Relaxed crystal structures

Cu2CdSiSe3S (Cm), relaxed in r2SCAN:
{"group": "Cm", "cell": {"a": 7.996, "b": 8.022, "c": 6.658, "beta": 126.3}, "sites": [["Cu", "4b", 0, 0.2357, 0], ["Cd", "2a", 0.4883, 0, 0.4791], ["Si", "2a", 0.9994, 0, 0.4806], ["Se", "2a", 0.6423, 0, 0.2172], ["Se", "4b", 0.1274, 0.2235, 0.7484], ["S", "2a", 0.0897, 0, 0.2321]]}

SiSeS (I212121), relaxed in r2SCAN:
{"group": "I2_12_12_1", "cell": {"a": 5.828, "b": 5.623, "c": 8.946}, "sites": [["Si", "4c", 0, 0.25, 0.1289], ["S", "4a", 0.7924, 0, 0.25], ["Se", "4b", 0.25, 0.0153, 0]]}

Cd2Si3Se4S4 (P-4), relaxed in r2SCAN:
{"group": "P-4", "cell": {"a": 5.811, "c": 9.661}, "sites": [["Si", "1a", 0, 0, 0], ["Si", "2g", 0, 0.5, 0.2144], ["Cd", "1b", 0, 0, 0.5], ["Cd", "1d", 0.5, 0.5, 0.5], ["S", "4h", 0.2087, 0.2581, 0.1006], ["Se", "4h", 0.2474, 0.7372, 0.3288]]}

CdSiSe2S (C2221), relaxed in r2SCAN:
{"group": "C222_1", "cell": {"a": 6.278, "b": 14.923, "c": 5.684}, "sites": [["Si", "4b", 0, 0.071, 0.25], ["Cd", "4b", 0, 0.7579, 0.25], ["S", "4a", 0.1966, 0, 0], ["Se", "8c", 0.2449, 0.1438, 0.4742]]}

Cd2Si3Se6S2 (P2), relaxed in r2SCAN:
{"group": "P2", "cell": {"a": 5.971, "b": 9.754, "c": 5.825, "beta": 89.59}, "sites": [["Si", "1a", 0, 0, 0], ["Si", "1b", 0, 0.213, 0.5], ["Si", "1c", 0.5, 0.7712, 0], ["Cd", "1a", 0, 0.4915, 0], ["Cd", "1d", 0.5, 0.4927, 0.5], ["S", "2e", 0.2036, 0.1014, 0.2549], ["Se", "2e", 0.26, 0.8921, 0.7695], ["Se", "2e", 0.2437, 0.325, 0.7331], ["Se", "2e", 0.7357, 0.6576, 0.7564]]}

Cd2Si3Se8 (P-4), relaxed in r2SCAN:
{"group": "P-4", "cell": {"a": 5.988, "c": 9.817}, "sites": [["Si", "1a", 0, 0, 0], ["Si", "2g", 0, 0.5, 0.2269], ["Cd", "1b", 0, 0, 0.5], ["Cd", "1d", 0.5, 0.5, 0.5], ["Se", "4h", 0.2253, 0.2564, 0.1085], ["Se", "4h", 0.2402, 0.7318, 0.3383]]}

Cd2Si3Se7S (P1), relaxed in r2SCAN:
{"group": "P1", "cell": {"a": 5.981, "b": 5.914, "c": 9.777, "alpha": 90.53, "beta": 89.85, "gamma": 89.79}, "sites": [["Si", "1a", 0.005, 0.008, 0], ["Si", "1a", 0.0055, 0.4922, 0.2197], ["Si", "1a", 0.5061, 0.0016, 0.772], ["Cd", "1a", 0.0077, -0.005, 0.4956], ["Cd", "1a", 0.5055, 0.4989, 0.4962], ["S", "1a", 0.2101, 0.2558, 0.1043], ["Se", "1a", 0.7814, 0.7445, 0.1054], ["Se", "1a", 0.2623, 0.7774, 0.8918], ["Se", "1a", 0.7459, 0.2326, 0.8916], ["Se", "1a", 0.2491, 0.7266, 0.3298], ["Se", "1a", 0.7657, 0.2622, 0.3333], ["Se", "1a", 0.7397, 0.7574, 0.6598], ["Se", "1a", 0.2725, 0.241, 0.6591]]}

SiSeS (Pna21), relaxed in r2SCAN:
{"group": "Pna2_1", "cell": {"a": 5.922, "b": 8.121, "c": 6.06}, "sites": [["Si", "4a", 0.072, 0.1295, 0.375], ["Se", "4a", 0.051, 0.1193, -0.0034], ["S", "4a", 0.0836, 0.6478, 0.9862]]}

Cd2Si3Se7S (Cm), relaxed in r2SCAN:
{"group": "Cm", "cell": {"a": 8.35, "b": 8.326, "c": 12.079, "beta": 111.26}, "sites": [["Si", "2a", 0, 0, 0], ["Si", "2a", 0.1198, 0, 0.2519], ["Si", "2a", 0.8789, 0, 0.7417], ["Cd", "4b", 0.4992, 0.2497, 0.4963], ["S", "2a", 0.2545, 0, 0.1311], ["Se", "2a", 0.8429, 0, 0.1204], ["Se", "4b", 0.1734, 0.2389, 0.3518], ["Se", "4b", 0.9458, 0.2111, 0.8713], ["Se", "2a", 0.0641, 0, 0.6414], ["Se", "2a", 0.5878, 0, 0.6415]]}

Cd2Si3Se7S (Cm), relaxed in r2SCAN:
{"group": "Cm", "cell": {"a": 8.212, "b": 8.183, "c": 11.274, "beta": 91.15}, "sites": [["Si", "2a", 0, 0, 0], ["Si", "2a", 0.993, 0, 0.2517], ["Si", "2a", 0.0083, 0, 0.7418], ["Cd", "4b", 0.2503, 0.2499, 0.4962], ["S", "2a", 0.1916, 0, 0.1315], ["Se", "2a", 0.7788, 0, 0.1196], ["Se", "4b", 0.9963, 0.2478, 0.3474], ["Se", "4b", 0.0108, 0.2146, 0.8714], ["Se", "2a", 0.2523, 0, 0.6457], ["Se", "2a", 0.7584, 0, 0.6456]]}
